Relaxed point defects in FeCo2Al8 (Immm)

Each is one defect in a periodic cell, named by the atoms that it adds and removes. Nearby atoms may have rearranged, and its site needn't be the most stable one. Unless it was free, the lattice is the bulk crystal's, which may come from another functional.

One Fe vacancy (Al64Co16Fe7, net moment 1.7 μB), relaxed in r2SCAN:
87
Lattice="-3.9354 0 -10.6776 3.9424 7.1071 -10.6802 3.9424 -7.1071 -10.6802" pbc="T T T"
Co 3.957 0 -28.928
Al 3.972 -1.282 -26.712
Al 3.972 1.282 -26.712
Al 1.992 -1.536 -24.983
Al 1.992 1.536 -24.983
Co 3.96 0 -24.557
Co 1.987 -3.525 -23.517
Co 1.987 3.525 -23.517
Al 3.949 -1.996 -23.098
Al 3.949 1.996 -23.098
Al 2.005 0 -22.842
Al 6.033 0 -22.802
Al 2.038 -4.786 -21.36
Al 1.98 -2.249 -21.357
Fe 4.047 0 -21.357
Al 1.98 2.249 -21.357
Al 2.038 4.786 -21.36
Al 2.003 0 -19.869
Al 6.032 0 -19.91
Al 0.008 -5.034 -19.704
Al 0.008 5.034 -19.704
Al 0.006 -1.98 -19.626
Al 3.95 -1.995 -19.613
Al 0.006 1.98 -19.626
Al 3.95 1.995 -19.613
Co 1.983 -3.52 -19.199
Co 1.983 3.52 -19.199
Co -0.003 0 -18.154
Co 3.962 0 -18.171
Al 1.97 -5.559 -17.781
Al 5.933 -1.546 -17.772
Al 5.933 1.546 -17.772
Al 1.97 5.559 -17.781
Al 1.973 -1.533 -17.722
Al 1.973 1.533 -17.722
Al 3.943 -3.557 -17.506
Al 0.005 -3.545 -17.518
Al 0.005 3.545 -17.518
Al 3.943 3.557 -17.506
Fe 1.975 -3.586 -16.019
Al -0.019 -1.278 -16.01
Al 3.969 -1.278 -16.028
Al -0.019 1.278 -16.01
Al 3.969 1.278 -16.028
Fe 1.975 3.586 -16.019
Al 0.006 -3.557 -14.532
Al 3.945 -3.545 -14.52
Al 3.945 3.545 -14.52
Al 0.006 3.557 -14.532
Al 1.979 -5.559 -14.257
Al -1.983 -1.546 -14.266
Al 1.976 -1.533 -14.315
Al -1.983 1.546 -14.266
Al 1.976 1.533 -14.315
Al 1.979 5.559 -14.257
Co -0.012 0 -13.867
Co 3.952 0 -13.883
Co 1.967 -3.52 -12.839
Co 1.967 3.52 -12.839
Al 0 -1.995 -12.425
Al 3.943 -1.98 -12.412
Al 0 1.995 -12.425
Al 3.943 1.98 -12.412
Al 3.942 -5.034 -12.334
Al 3.942 5.034 -12.334
Al 1.946 0 -12.169
Al -2.083 0 -12.128
Al 1.911 -4.786 -10.678
Al 1.97 -2.249 -10.681
Fe -0.097 0 -10.681
Fe 3.942 0 -10.68
Al 1.97 2.249 -10.681
Al 1.911 4.786 -10.678
Al -2.083 0 -9.236
Al 1.944 0 -9.196
Al 0 -1.996 -8.94
Al 0 1.996 -8.94
Co 1.962 -3.525 -8.521
Co 1.962 3.525 -8.521
Co -0.011 0 -7.481
Al 1.957 -1.536 -7.055
Al 1.957 1.536 -7.055
Fe 1.971 -3.554 -5.34
Al -0.023 -1.282 -5.326
Al -0.023 1.282 -5.326
Fe 1.971 3.554 -5.34
Co -0.007 0 -3.11

One Co vacancy (Al64Co15Fe8, net moment 0.1 μB), relaxed in r2SCAN:
87
Lattice="-3.9354 0 -10.6776 3.9424 7.1071 -10.6802 3.9424 -7.1071 -10.6802" pbc="T T T"
Fe 3.945 0 -32.02
Al 3.955 -1.297 -26.686
Al 3.955 1.297 -26.686
Al 1.972 -1.56 -24.985
Al 1.972 1.56 -24.985
Co 3.943 0 -24.556
Co 1.978 -3.554 -23.508
Co 1.978 3.554 -23.508
Al 3.934 -2.003 -23.091
Al 3.934 2.003 -23.091
Al 1.964 0 -22.878
Al 5.901 0 -22.844
Al 1.983 -4.817 -21.368
Al 1.965 -2.257 -21.362
Fe 0.015 0 -21.359
Fe 3.908 0 -21.368
Al 1.965 2.257 -21.362
Al 1.983 4.817 -21.368
Al 5.864 0 -19.916
Al 1.97 0 -19.85
Al 0.004 -5.145 -19.664
Al 0.004 5.145 -19.664
Al 0.008 -2.015 -19.623
Al 3.934 -2.016 -19.639
Al 0.008 2.015 -19.623
Al 3.934 2.016 -19.639
Co 1.966 -3.581 -19.211
Co 1.966 3.581 -19.211
Co 0.006 0 -18.172
Co 4.005 0 -18.167
Al 2.003 -5.537 -17.724
Al 1.969 -1.555 -17.741
Al 5.885 -1.575 -17.72
Al 1.969 1.555 -17.741
Al 5.885 1.575 -17.72
Al 2.003 5.537 -17.724
Al 0.004 -3.608 -17.526
Al 3.943 -3.557 -17.502
Al 0.004 3.608 -17.526
Al 3.943 3.557 -17.502
Fe -1.967 -3.515 -16.008
Fe 1.974 -3.53 -16.007
Al -0.003 -1.287 -16.026
Al 3.925 -1.283 -16.01
Al -0.003 1.287 -16.026
Al 3.925 1.283 -16.01
Fe -1.967 3.515 -16.008
Fe 1.974 3.53 -16.007
Al 3.943 -3.56 -14.523
Al 0.003 -3.541 -14.516
Al 0.003 3.541 -14.516
Al 3.943 3.56 -14.523
Al 1.979 -5.554 -14.284
Al -1.958 -1.54 -14.277
Al 1.967 -1.547 -14.296
Al -1.958 1.54 -14.277
Al 1.967 1.547 -14.296
Al 1.979 5.554 -14.284
Co 0.005 0 -13.861
Co 3.944 0 -13.877
Co 1.973 -3.551 -12.828
Co 1.973 3.551 -12.828
Al 3.941 -5.102 -12.395
Al 0.013 -2.002 -12.397
Al 3.942 -2.006 -12.411
Al 0.013 2.002 -12.397
Al 3.942 2.006 -12.411
Al 3.941 5.102 -12.395
Al -1.958 0 -12.15
Al 1.992 0 -12.183
Al 1.959 -4.825 -10.691
Al 1.987 -2.266 -10.68
Fe 0.041 0 -10.689
Al 1.987 2.266 -10.68
Al 1.959 4.825 -10.691
Al -1.916 0 -9.242
Al 1.984 0 -9.182
Al 0.014 -2.014 -8.965
Al 0.014 2.014 -8.965
Co 1.977 -3.58 -8.532
Co 1.977 3.58 -8.532
Co -0.059 0 -7.485
Al 1.97 -1.549 -7.069
Al 1.97 1.549 -7.069
Al 0.017 -1.281 -5.323
Al 0.017 1.281 -5.323
Co -0.004 0 -3.174

One Al vacancy (Al63Co16Fe8), relaxed in r2SCAN:
87
Lattice="-3.9354 0 -10.6776 3.9424 7.1071 -10.6802 3.9424 -7.1071 -10.6802" pbc="T T T"
Co 3.951 -0.015 -28.977
Al 3.948 -0.012 -26.698
Al 2.063 -1.539 -25.118
Al 2.063 1.51 -25.117
Co 3.944 -0.015 -24.42
Co 1.979 -3.553 -23.529
Co 1.98 3.523 -23.527
Al 3.95 -2.046 -23.107
Al 3.95 2.017 -23.107
Al 5.929 -0.014 -22.968
Al 1.982 -0.015 -22.922
Al 1.963 -4.848 -21.365
Al 1.99 -2.289 -21.353
Fe 0.043 -0.015 -21.36
Fe 3.992 -0.015 -21.366
Fe 7.839 -0.015 -21.353
Al 1.99 2.259 -21.352
Al 1.963 4.819 -21.364
Al 2.001 -0.015 -19.856
Al 5.902 -0.014 -19.751
Al 0.003 -5.09 -19.61
Al 0.01 -2.051 -19.611
Al 3.968 -2.009 -19.609
Al 0.011 2.021 -19.61
Al 3.968 1.979 -19.608
Al 0.003 5.061 -19.609
Co 1.973 -3.584 -19.19
Co 1.973 3.554 -19.188
Co 0.009 -0.015 -18.194
Co 3.945 -0.015 -18.149
Al 1.969 -1.553 -17.756
Al 1.97 1.523 -17.755
Al 1.89 -5.597 -17.6
Al 6 -1.544 -17.582
Al 6 1.516 -17.582
Al 1.89 5.568 -17.599
Al 3.941 -3.573 -17.537
Al 3.942 3.544 -17.537
Al 0.006 -3.628 -17.422
Al 0.007 3.599 -17.423
Fe 2.025 -3.413 -16.015
Al 0.005 -1.293 -16.018
Al 3.9 -1.297 -16.013
Al 0.005 1.263 -16.018
Al 3.901 1.266 -16.012
Fe 2.025 3.385 -16.015
Al 0.004 -3.628 -14.614
Al 0.004 3.599 -14.614
Al 1.888 -5.591 -14.457
Al 3.946 -3.563 -14.502
Al 3.947 3.534 -14.502
Al 1.888 5.563 -14.457
Al -1.959 -1.553 -14.281
Al 1.968 -1.548 -14.268
Al -1.96 1.523 -14.281
Al 1.968 1.518 -14.268
Co 3.939 -0.015 -13.865
Co 0.001 -0.015 -13.843
Co 1.975 -3.586 -12.851
Co 1.975 3.557 -12.851
Al 3.92 -5.128 -12.431
Al 0 -2.051 -12.426
Al 3.963 -2.009 -12.413
Al 0 2.021 -12.427
Al 3.963 1.979 -12.413
Al 3.921 5.098 -12.43
Al -1.99 -0.015 -12.181
Al 1.97 -0.015 -12.149
Al 1.973 -4.903 -10.68
Al 1.973 -2.34 -10.68
Fe -0.033 -0.015 -10.677
Al 1.973 2.311 -10.68
Al 1.973 4.874 -10.68
Al 1.976 -0.015 -9.21
Al -1.972 -0.015 -9.114
Al -0.017 -2.009 -8.946
Al -0.017 1.979 -8.946
Co 1.971 -3.586 -8.508
Co 1.971 3.557 -8.508
Co 0.007 -0.015 -7.494
Al 1.978 -1.548 -7.091
Al 1.977 1.518 -7.091
Fe 1.921 -3.413 -5.344
Al 0.046 -1.297 -5.346
Al 0.045 1.266 -5.347
Fe 1.921 3.385 -5.344
Co 0.001 -0.015 -3.21
